Relaxed structures from a DFT study of these cases:
- an O vacancy with added 2 F near the interface of SiO2 on Si(001) (model 2)
- an O vacancy near the interface of SiO2 on Si(001) (model 2)

They can include metastable forms and reference structures, such as a clean host or a free molecule. Learned potentials proposed many of the starting structures, and made any amorphous part.

A periodic cell (F2H6O83Si167), relaxed in r2SCAN:
258
Lattice="12.1738 0 0 0 12.1738 0 0.0833 -0.0539 29.9199" pbc="T T T"
H 12.091 8.188 0.064
Si 9.049 6.976 0.272
Si 6.998 10.739 0.563
Si 4.117 5.255 0.679
O 7.814 7.917 0.748
Si 0.926 0.403 0.826
O 8.617 5.562 0.93
Si 10.054 3.004 1.089
O 3.888 6.811 1.06
Si 11.156 7.762 1.12
O 2.038 11.418 1.146
H 3.478 1.233 1.17
Si 4.864 1.759 1.244
Si 0.018 4.092 1.218
Si 10.905 11.631 1.277
O 2.985 9.099 1.887
Si 7.287 8.858 1.995
Si 6.129 0.06 2.218
Si 8.735 4.583 2.239
Si 1.127 2.332 2.3
Si 4.728 3.763 2.382
Si 3.542 7.651 2.417
Si 9.916 1.147 2.482
Si 12.053 6.061 2.465
Si 10.992 9.654 2.492
Si 2.51 10.561 2.457
Si 6.737 4.268 3.534
Si 5.575 8 3.531
Si 7.923 0.661 3.631
Si 9.027 9.194 3.641
Si 4.348 11.492 3.62
Si 2.948 3.002 3.684
Si 1.798 6.668 3.697
Si 10.273 5.454 3.823
Si 0.641 10.219 3.837
Si 11.642 1.81 3.874
Si 6.132 6.118 4.897
Si 3.678 1.161 4.972
Si 7.311 2.475 4.987
Si 2.392 4.834 5.049
Si 9.64 7.345 5.044
Si 4.935 9.715 5.026
Si 8.494 11.001 5.022
Si 0.053 12.106 5.126
Si 10.975 3.653 5.157
Si 1.23 8.42 5.163
Si 5.493 1.821 6.342
Si 4.295 5.466 6.301
Si 1.9 0.558 6.412
Si 9.117 3.027 6.42
Si 7.861 6.692 6.399
Si 11.508 7.879 6.423
Si 3.107 9.083 6.401
Si 6.711 10.354 6.402
Si 10.343 11.537 6.399
Si 0.621 4.265 6.481
Si 6.108 0.005 7.728
Si 4.892 3.649 7.706
Si 3.689 7.257 7.733
Si 9.752 1.189 7.753
Si 1.261 2.392 7.76
Si 8.51 4.864 7.757
Si 12.15 6.084 7.808
Si 7.289 8.521 7.756
Si 10.95 9.721 7.766
Si 2.493 10.912 7.761
Si 7.936 0.572 9.096
Si 11.6 1.768 9.105
Si 3.08 3.025 9.1
Si 6.7 4.235 9.112
Si 10.331 5.45 9.142
Si 1.844 6.705 9.105
Si 5.476 7.897 9.112
Si 9.124 9.105 9.105
Si 0.637 10.32 9.095
Si 4.308 11.555 9.101
Si 7.308 2.376 10.448
Si 10.964 3.588 10.446
Si 2.456 4.864 10.433
Si 3.689 1.187 10.466
Si 6.116 6.085 10.458
Si 9.745 7.307 10.472
Si 1.245 8.527 10.487
Si 4.883 9.733 10.462
Si 8.546 10.93 10.466
Si 0.045 12.119 10.487
Si 1.889 0.544 11.845
Si 5.503 1.773 11.838
Si 9.142 2.942 11.79
Si 0.624 4.236 11.766
Si 4.285 5.472 11.788
Si 7.932 6.714 11.828
Si 11.568 7.926 11.83
Si 3.065 9.172 11.848
Si 6.713 10.336 11.801
Si 10.392 11.476 11.836
Si 1.289 2.422 13.098
Si 4.919 3.646 13.134
Si 8.533 4.81 13.062
Si 12.155 6.061 13.102
Si 3.708 7.321 13.119
Si 9.746 1.106 13.166
Si 7.375 8.582 13.191
Si 6.042 12.087 13.208
Si 11.005 9.703 13.301
Si 2.457 10.93 13.331
Si 11.649 1.751 14.393
Si 10.311 5.411 14.43
Si 1.827 6.722 14.363
Si 7.894 0.447 14.509
Si 3.11 3.027 14.47
Si 6.756 4.258 14.471
Si 5.542 7.945 14.479
Si 9.162 9.133 14.676
Si 0.628 10.319 14.743
Si 4.295 11.495 14.729
Si 7.408 2.379 15.704
Si 11.053 3.573 15.696
Si 2.584 4.968 15.668
Si 6.385 6.188 15.777
Si 9.436 7.084 15.85
Si 3.707 1.288 15.94
Si 12.191 0.116 15.983
Si 1.179 8.325 15.962
Si 4.873 9.552 16.084
Si 8.506 10.953 16.113
O 7.898 6.629 16.403
Si 9.38 2.519 16.947
Si 0.666 4.437 16.934
Si 4.269 6.041 16.992
Si 5.633 2.003 17.144
Si 11.516 7.24 17.12
Si 10.127 0.237 17.185
Si 1.837 0.874 17.319
Si 3.229 8.213 17.277
Si 6.754 9.954 17.505
O 12.155 5.8 17.565
O 5.517 3.401 17.977
O 6.022 0.872 18.233
H 2.217 11.906 18.191
F 9.045 3.297 18.32
Si 1.6 2.975 18.481
O 11.37 7.989 18.548
Si 4.421 4.404 18.63
O 3.091 3.514 18.872
O 3.003 8.506 18.886
Si 6.013 11.613 18.962
O 9.991 10.141 19.061
Si 7.301 8.415 19.336
O 8.852 7.866 19.409
Si 10.519 11.644 19.355
O 6.275 7.148 19.491
Si 10.278 8.632 19.523
O 4.537 11.382 19.605
O 12.09 11.696 19.81
O 0.815 3.011 19.893
O 4.965 4.929 20.064
O 7.082 11.682 20.176
O 10.496 2.953 20.514
Si 2.951 8.318 20.497
O 9.668 -0.021 20.641
O 7.988 1.937 20.62
Si 5.414 6.371 20.642
H 7.086 9.233 20.55
O 2.335 0.015 20.802
Si 8.137 0.362 21.026
O 4.077 7.238 20.976
O 1.453 7.922 20.967
O 10.989 8.698 20.963
Si 3.67 11.271 20.963
Si 11.994 2.791 21.122
Si 9.045 3 21.203
O 3.28 9.728 21.2
Si 0.751 12.11 21.151
O 8.393 4.468 21.339
O 0.158 1.327 21.716
Si 12.195 7.931 21.73
O 11.7 6.397 21.808
O 6.349 6.06 21.943
O 4.565 11.731 22.222
O 12.176 3.851 22.309
O 0.608 10.994 22.285
H 7.918 0.122 22.453
Si 7.294 4.856 22.49
F 9.35 2.473 22.682
O 6.441 3.507 22.797
Si 11.933 5.299 22.958
O 0.085 8.655 23.188
Si 12.181 10.236 23.563
O 1.08 5.766 23.744
Si 4.579 0.015 23.769
O 4.932 1.582 23.774
O 10.678 10.791 23.811
O 8.088 5.228 23.858
O 10.696 5.326 23.976
Si 6.051 2.673 24.133
O 3.116 11.912 24.403
O 5.685 11.41 24.638
O 7.329 1.921 24.79
Si 9.39 4.855 24.769
O 8.18 10.659 24.794
O 0.928 10.52 24.871
O 5.56 6.352 24.997
O 6.281 8.888 24.956
O 9.558 3.283 25.081
O 3.183 5.233 25.073
Si 9.694 11.139 25.053
O 5.411 3.73 25.162
Si 1.593 5.402 25.216
O 9.623 0.58 25.28
Si 6.698 10.398 25.36
Si 8.777 1.948 25.525
Si 2.354 10.994 25.486
O 0.914 3.977 25.63
Si 4.691 5.104 25.559
Si 5.999 7.62 25.902
O 3.272 9.722 25.883
O 9.282 5.65 26.174
O 1.217 6.627 26.211
O 10.278 10.215 26.246
O 2.875 2.45 26.529
O 0.409 1.561 26.847
Si 1.343 2.908 26.777
O 7.325 7.306 26.766
O 4.799 7.922 26.94
O 2.12 11.774 26.879
O 6.636 10.535 26.992
O 8.537 2.134 27.109
H 3.587 2.633 27.15
O 4.71 5.165 27.176
Si 8.265 6.124 27.331
Si 3.683 9.02 27.294
O 11.973 8.503 27.507
Si 1.05 7.44 27.603
Si 11.094 9.88 27.589
Si 0.875 0.232 27.686
O 7.316 4.869 27.761
O 2.376 8.32 27.936
O 11.989 11.204 27.881
O 5.5 2.921 28.102
O 1.163 3.697 28.159
Si 5.794 4.521 28.175
O 5.499 0.302 28.285
O 4.375 10.076 28.324
Si 5.803 10.869 28.37
O 9.264 0.131 28.551
Si 8.808 1.682 28.612
O 9.113 6.694 28.582
O 0.907 6.285 28.75
O 9.977 9.773 28.782
Si 5.849 1.672 29.086
O 1.263 0.742 29.177
Si 1.315 4.796 29.311
O 9.841 2.645 29.401
O 7.431 1.763 29.453
O 5.515 5.119 29.643
Si 9.37 11.066 29.626
O 2.885 4.74 29.767

A periodic cell (F2H6O83Si167), relaxed in r2SCAN:
258
Lattice="12.1738 0 0 0 12.1738 0 0.0833 -0.0539 29.9199" pbc="T T T"
H 12.093 8.169 0.047
Si 9.027 6.954 0.236
Si 6.993 10.747 0.561
Si 4.093 5.253 0.698
O 7.815 7.931 0.704
Si 0.927 0.408 0.831
O 8.585 5.569 0.946
Si 10.038 3 1.095
O 3.89 6.815 1.064
Si 11.143 7.749 1.091
O 2.04 11.423 1.147
H 3.51 1.229 1.163
Si 4.895 1.763 1.235
Si 12.176 4.079 1.221
Si 10.896 11.64 1.257
O 2.993 9.107 1.886
Si 7.297 8.854 1.973
Si 6.139 0.063 2.225
Si 8.725 4.584 2.246
Si 1.127 2.333 2.305
Si 4.729 3.76 2.388
Si 3.544 7.658 2.419
Si 9.917 1.145 2.488
Si 12.049 6.061 2.453
Si 10.992 9.653 2.461
Si 2.513 10.567 2.458
Si 6.735 4.272 3.543
Si 5.583 8.006 3.523
Si 7.929 0.663 3.64
Si 9.036 9.192 3.625
Si 4.351 11.501 3.62
Si 2.951 3.004 3.688
Si 1.795 6.673 3.691
Si 10.275 5.456 3.821
Si 0.635 10.222 3.824
Si 11.644 1.812 3.879
Si 6.136 6.128 4.898
Si 3.684 1.168 4.978
Si 7.318 2.481 4.993
Si 2.397 4.845 5.048
Si 9.647 7.351 5.04
Si 4.945 9.723 5.02
Si 8.505 10.998 5.016
Si 0.059 12.107 5.126
Si 10.981 3.659 5.159
Si 1.23 8.429 5.157
Si 5.499 1.832 6.346
Si 4.3 5.483 6.303
Si 1.906 0.567 6.413
Si 9.124 3.037 6.425
Si 7.868 6.703 6.398
Si 11.513 7.888 6.422
Si 3.111 9.096 6.393
Si 6.722 10.361 6.397
Si 10.35 11.543 6.398
Si 0.628 4.275 6.483
Si 6.125 0.014 7.724
Si 4.902 3.665 7.707
Si 3.697 7.279 7.734
Si 9.764 1.198 7.754
Si 1.272 2.405 7.764
Si 8.518 4.879 7.76
Si 12.159 6.097 7.81
Si 7.297 8.532 7.755
Si 10.958 9.73 7.768
Si 2.506 10.924 7.76
Si 7.949 0.586 9.098
Si 11.61 1.783 9.109
Si 3.095 3.043 9.104
Si 6.708 4.256 9.118
Si 10.338 5.469 9.145
Si 1.855 6.724 9.106
Si 5.485 7.922 9.117
Si 9.129 9.118 9.106
Si 0.646 10.338 9.093
Si 4.328 11.566 9.095
Si 7.325 2.394 10.447
Si 10.975 3.609 10.447
Si 2.477 4.888 10.438
Si 3.719 1.199 10.456
Si 6.123 6.112 10.464
Si 9.753 7.327 10.479
Si 1.26 8.552 10.486
Si 4.903 9.761 10.478
Si 8.555 10.942 10.468
Si 0.055 12.135 10.491
Si 1.922 0.548 11.826
Si 5.525 1.794 11.841
Si 9.153 2.968 11.795
Si 0.639 4.262 11.758
Si 4.301 5.503 11.808
Si 7.935 6.745 11.837
Si 11.582 7.961 11.825
Si 6.731 10.372 11.828
Si 10.394 11.492 11.839
Si 3.08 9.192 11.852
Si 1.333 2.433 13.055
Si 4.951 3.667 13.137
Si 8.534 4.838 13.065
Si 12.178 6.1 13.087
Si 3.722 7.356 13.146
Si 9.752 1.125 13.166
Si 7.387 8.613 13.216
Si 6.073 12.134 13.242
Si 11.017 9.728 13.312
Si 2.474 10.945 13.335
Si 11.703 1.73 14.324
Si 3.131 3.049 14.448
Si 10.326 5.462 14.395
Si 1.831 6.757 14.38
Si 6.773 4.284 14.5
Si 5.555 7.988 14.518
Si 7.912 0.527 14.569
Si 9.175 9.173 14.701
Si 4.309 11.517 14.735
Si 0.643 10.341 14.755
Si 11.12 3.582 15.54
Si 2.611 4.986 15.65
Si 7.442 2.461 15.815
Si 6.389 6.216 15.8
Si 3.711 1.312 15.919
Si 9.444 7.109 15.857
Si 0.046 0.15 15.982
Si 1.175 8.353 15.995
Si 4.9 9.605 16.132
Si 8.539 11.013 16.144
O 7.911 6.65 16.415
Si 9.516 2.636 16.915
Si 0.681 4.417 16.855
Si 4.259 6.063 17.01
Si 11.511 7.221 17.139
Si 10.166 0.319 17.198
Si 5.596 2.029 17.163
Si 1.864 0.906 17.331
Si 3.24 8.246 17.293
O 12.162 5.769 17.482
Si 6.79 10.034 17.566
O 5.339 3.389 18.014
O 5.947 0.886 18.243
F 9.577 3.632 18.182
H 2.252 11.93 18.19
Si 1.505 2.994 18.487
O 11.341 7.808 18.639
Si 4.299 4.437 18.674
O 3.017 8.528 18.904
O 10.186 10.116 18.901
O 2.924 3.636 19.013
Si 6.048 11.683 19.056
Si 10.584 11.633 19.322
Si 7.28 8.484 19.384
O 6.287 7.187 19.521
O 8.838 7.984 19.519
Si 10.316 8.644 19.532
F 7.908 2.523 19.586
O 4.574 11.365 19.667
O 0.515 2.976 19.772
O 12.137 11.737 19.828
O 4.935 4.96 20.071
O 7.064 11.911 20.293
Si 2.954 8.33 20.513
H 6.998 9.309 20.587
O 9.672 12.005 20.607
O 10.278 2.68 20.687
Si 5.413 6.389 20.65
O 2.366 0.037 20.855
Si 8.698 2.784 20.93
O 4.088 7.266 21.001
O 1.459 7.905 20.965
O 11.03 8.791 20.968
Si 3.686 11.269 21.008
Si 11.833 2.736 21.109
O 3.249 9.737 21.233
Si 0.779 12.132 21.186
Si 8.243 0.012 21.352
O 8.305 4.243 21.483
Si 12.201 7.955 21.723
O 0.19 1.351 21.752
O 11.647 6.444 21.788
O 8.221 1.559 21.887
O 6.353 6.038 21.933
O 12.017 3.878 22.216
O 0.613 11.018 22.322
O 4.59 11.698 22.27
Si 7.204 4.8 22.547
H 8.11 11.283 22.486
O 6.268 3.528 22.898
Si 11.842 5.311 22.91
O 0.12 8.65 23.192
Si 12.182 10.223 23.576
O 1.005 5.7 23.716
Si 4.565 -0.033 23.819
O 10.656 10.733 23.8
O 4.853 1.544 23.858
O 7.998 5.248 23.888
O 10.616 5.37 23.945
Si 5.954 2.647 24.219
O 3.1 11.829 24.421
O 9.493 3.178 24.726
Si 9.332 4.795 24.702
O 5.693 11.384 24.68
O 7.239 1.9 24.875
O 0.897 10.493 24.909
O 8.171 10.55 24.853
O 5.447 6.318 24.994
O 6.232 8.843 24.964
Si 9.676 11.081 25.045
O 3.09 5.179 25.075
O 9.56 0.527 25.191
Si 1.5 5.364 25.201
O 5.324 3.688 25.271
Si 8.763 1.919 25.435
Si 6.675 10.337 25.397
Si 2.333 10.941 25.52
O 0.812 3.95 25.646
Si 4.59 5.076 25.59
Si 5.97 7.558 25.893
O 3.246 9.666 25.922
O 9.248 5.41 26.197
O 1.143 6.608 26.181
O 10.308 10.219 26.252
O 2.822 2.43 26.447
O 7.339 7.188 26.667
Si 1.302 2.877 26.766
O 0.374 1.526 26.86
O 2.114 11.751 26.899
O 8.749 2.222 27.02
O 4.831 7.898 26.989
O 6.605 10.477 27.027
H 3.543 2.553 27.074
O 4.608 5.181 27.206
Si 8.226 6 27.306
Si 3.677 8.964 27.327
O 11.961 8.485 27.52
Si 1.02 7.399 27.592
Si 11.094 9.868 27.605
Si 0.869 0.211 27.705
O 7.225 4.795 27.751
O 2.371 8.236 27.94
O 11.997 11.177 27.927
O 5.359 2.899 28.09
O 1.194 3.65 28.164
Si 5.696 4.492 28.173
O 5.45 0.27 28.281
O 4.342 10.035 28.361
Si 5.767 10.839 28.395
O 9.25 0.146 28.503
Si 8.839 1.714 28.535
O 9.062 6.608 28.552
O 0.859 6.233 28.724
O 9.952 9.777 28.777
Si 5.814 1.659 29.045
O 1.27 0.746 29.183
O 7.41 1.811 29.278
Si 1.293 4.762 29.309
O 9.833 2.643 29.407
O 5.478 5.091 29.648
Si 9.354 11.092 29.597
O 2.851 4.746 29.802

A periodic cell (F2H6O83Si167), relaxed in r2SCAN:
258
Lattice="12.1738 0 0 0 12.1738 0 0.0833 -0.0539 29.9199" pbc="T T T"
H 12.09 8.188 0.063
Si 9.049 6.977 0.272
Si 6.998 10.739 0.562
Si 4.116 5.255 0.678
O 7.814 7.919 0.745
Si 0.926 0.402 0.825
O 8.614 5.564 0.932
Si 10.053 3.004 1.088
O 3.886 6.81 1.06
Si 11.155 7.762 1.12
O 2.038 11.418 1.146
H 3.477 1.233 1.17
Si 4.863 1.759 1.243
Si 0.018 4.092 1.218
Si 10.905 11.631 1.276
O 2.985 9.098 1.887
Si 7.287 8.858 1.994
Si 6.128 0.06 2.218
Si 8.734 4.582 2.239
Si 1.126 2.332 2.299
Si 4.727 3.763 2.382
Si 3.542 7.65 2.417
Si 9.916 1.147 2.482
Si 12.052 6.061 2.466
Si 10.992 9.654 2.492
Si 2.51 10.561 2.457
Si 6.737 4.267 3.534
Si 5.575 7.999 3.53
Si 7.923 0.66 3.631
Si 9.027 9.193 3.64
Si 4.348 11.491 3.619
Si 2.948 3.002 3.683
Si 1.798 6.667 3.697
Si 10.273 5.454 3.823
Si 0.64 10.219 3.837
Si 11.642 1.81 3.874
Si 6.131 6.117 4.897
Si 3.677 1.16 4.972
Si 7.311 2.474 4.987
Si 2.391 4.834 5.049
Si 9.639 7.345 5.044
Si 4.935 9.714 5.025
Si 8.493 11.001 5.022
Si 0.052 12.106 5.126
Si 10.975 3.652 5.157
Si 1.229 8.42 5.163
Si 5.492 1.82 6.342
Si 4.295 5.466 6.3
Si 1.9 0.557 6.411
Si 9.117 3.026 6.42
Si 7.861 6.692 6.399
Si 11.507 7.878 6.422
Si 3.106 9.083 6.401
Si 6.71 10.354 6.401
Si 10.342 11.537 6.398
Si 0.621 4.265 6.481
Si 6.107 0.005 7.728
Si 4.891 3.648 7.706
Si 3.688 7.257 7.732
Si 9.751 1.189 7.753
Si 1.26 2.392 7.76
Si 8.509 4.864 7.757
Si 12.149 6.083 7.808
Si 7.289 8.521 7.756
Si 10.949 9.72 7.766
Si 2.493 10.911 7.761
Si 7.936 0.572 9.096
Si 11.6 1.768 9.105
Si 3.08 3.025 9.1
Si 6.699 4.235 9.112
Si 10.331 5.45 9.142
Si 1.843 6.705 9.105
Si 5.476 7.897 9.112
Si 9.123 9.105 9.104
Si 0.636 10.32 9.094
Si 4.307 11.555 9.101
Si 7.308 2.376 10.447
Si 10.964 3.588 10.446
Si 2.455 4.864 10.433
Si 3.688 1.187 10.466
Si 6.116 6.085 10.458
Si 9.745 7.307 10.471
Si 1.245 8.527 10.487
Si 4.883 9.733 10.462
Si 8.545 10.93 10.465
Si 0.045 12.119 10.487
Si 1.888 0.544 11.845
Si 5.503 1.773 11.838
Si 9.141 2.942 11.79
Si 0.623 4.236 11.766
Si 4.284 5.472 11.788
Si 7.932 6.714 11.828
Si 11.568 7.926 11.83
Si 3.065 9.172 11.848
Si 6.712 10.336 11.801
Si 10.391 11.476 11.836
Si 1.289 2.422 13.098
Si 4.918 3.646 13.134
Si 8.533 4.81 13.062
Si 12.155 6.061 13.102
Si 3.708 7.321 13.119
Si 9.746 1.106 13.166
Si 7.375 8.582 13.191
Si 6.042 12.087 13.208
Si 11.005 9.703 13.301
Si 2.457 10.93 13.331
Si 11.649 1.752 14.394
Si 10.31 5.411 14.43
Si 1.827 6.722 14.363
Si 7.893 0.447 14.509
Si 3.11 3.027 14.471
Si 6.756 4.258 14.471
Si 5.542 7.945 14.479
Si 9.162 9.133 14.676
Si 0.628 10.319 14.743
Si 4.295 11.495 14.729
Si 7.407 2.379 15.704
Si 11.053 3.573 15.696
Si 2.584 4.968 15.669
Si 6.384 6.188 15.777
Si 9.435 7.084 15.85
Si 3.707 1.287 15.941
Si 12.191 0.116 15.983
Si 1.179 8.324 15.961
Si 4.873 9.552 16.085
Si 8.506 10.952 16.113
O 7.898 6.629 16.403
Si 9.38 2.519 16.947
Si 0.666 4.438 16.934
Si 4.269 6.041 16.992
Si 5.634 2.003 17.144
Si 11.516 7.241 17.12
Si 10.127 0.237 17.185
Si 1.837 0.873 17.319
Si 3.229 8.213 17.277
Si 6.754 9.954 17.505
O 12.155 5.801 17.566
O 5.516 3.4 17.978
O 6.026 0.871 18.232
H 2.216 11.905 18.191
F 9.045 3.296 18.32
Si 1.599 2.974 18.481
O 11.37 7.991 18.547
Si 4.421 4.404 18.631
O 3.09 3.515 18.873
O 3.002 8.506 18.885
Si 6.014 11.613 18.962
O 9.989 10.142 19.063
Si 7.301 8.416 19.337
O 8.852 7.866 19.409
Si 10.519 11.645 19.355
O 6.275 7.148 19.491
Si 10.278 8.632 19.523
O 4.538 11.385 19.604
O 12.09 11.695 19.811
O 0.814 3.007 19.892
O 4.965 4.93 20.065
O 7.083 11.682 20.177
O 10.496 2.954 20.515
Si 2.951 8.319 20.497
O 9.669 -0.018 20.641
O 7.988 1.937 20.621
Si 5.413 6.371 20.642
H 7.086 9.234 20.551
O 2.335 0.016 20.802
Si 8.137 0.363 21.027
O 4.076 7.238 20.976
O 1.453 7.923 20.968
O 10.988 8.697 20.963
Si 3.671 11.273 20.962
Si 11.994 2.79 21.122
Si 9.044 3.001 21.203
O 3.28 9.729 21.199
Si 0.752 12.11 21.151
O 8.392 4.469 21.338
O 0.156 1.326 21.717
Si 12.194 7.931 21.73
O 11.7 6.397 21.808
O 6.348 6.061 21.944
O 4.565 11.732 22.221
O 12.18 3.851 22.308
O 0.61 10.994 22.285
H 7.919 0.122 22.453
Si 7.293 4.856 22.49
F 9.349 2.476 22.683
O 6.44 3.508 22.796
Si 11.934 5.298 22.957
O 0.084 8.655 23.189
Si 12.182 10.236 23.563
O 1.08 5.767 23.744
Si 4.58 0.015 23.769
O 4.932 1.582 23.774
O 10.679 10.793 23.811
O 8.088 5.226 23.858
O 10.695 5.323 23.974
Si 6.051 2.673 24.132
O 3.116 11.911 24.402
O 5.687 11.411 24.637
O 7.329 1.921 24.788
Si 9.39 4.854 24.769
O 8.181 10.658 24.793
O 0.929 10.519 24.871
O 5.563 6.352 24.998
O 6.281 8.888 24.956
O 9.558 3.283 25.085
O 3.185 5.234 25.07
Si 9.695 11.139 25.053
O 5.412 3.729 25.163
Si 1.595 5.403 25.216
O 9.623 0.579 25.281
Si 6.699 10.398 25.36
Si 8.776 1.948 25.525
Si 2.355 10.993 25.486
O 0.917 3.976 25.63
Si 4.692 5.104 25.559
Si 6 7.62 25.903
O 3.274 9.721 25.883
O 9.283 5.652 26.172
O 1.22 6.626 26.212
O 10.279 10.214 26.245
O 2.877 2.449 26.533
O 0.412 1.56 26.845
Si 1.345 2.908 26.778
O 7.327 7.308 26.768
O 4.8 7.921 26.941
O 2.122 11.773 26.88
O 6.638 10.536 26.992
O 8.532 2.132 27.109
H 3.591 2.637 27.15
O 4.709 5.164 27.176
Si 8.266 6.124 27.33
Si 3.684 9.02 27.294
O 11.974 8.503 27.506
Si 1.052 7.44 27.603
Si 11.095 9.88 27.588
Si 0.876 0.231 27.685
O 7.316 4.87 27.76
O 2.378 8.321 27.937
O 11.989 11.204 27.88
O 5.501 2.921 28.102
O 1.16 3.697 28.159
Si 5.794 4.521 28.175
O 5.5 0.302 28.285
O 4.377 10.076 28.323
Si 5.804 10.87 28.37
O 9.265 0.131 28.551
Si 8.807 1.682 28.612
O 9.114 6.693 28.582
O 0.908 6.285 28.75
O 9.978 9.772 28.782
Si 5.849 1.672 29.086
O 1.264 0.742 29.177
Si 1.315 4.795 29.311
O 9.84 2.646 29.4
O 7.431 1.762 29.455
O 5.515 5.119 29.642
Si 9.37 11.065 29.625
O 2.886 4.738 29.765
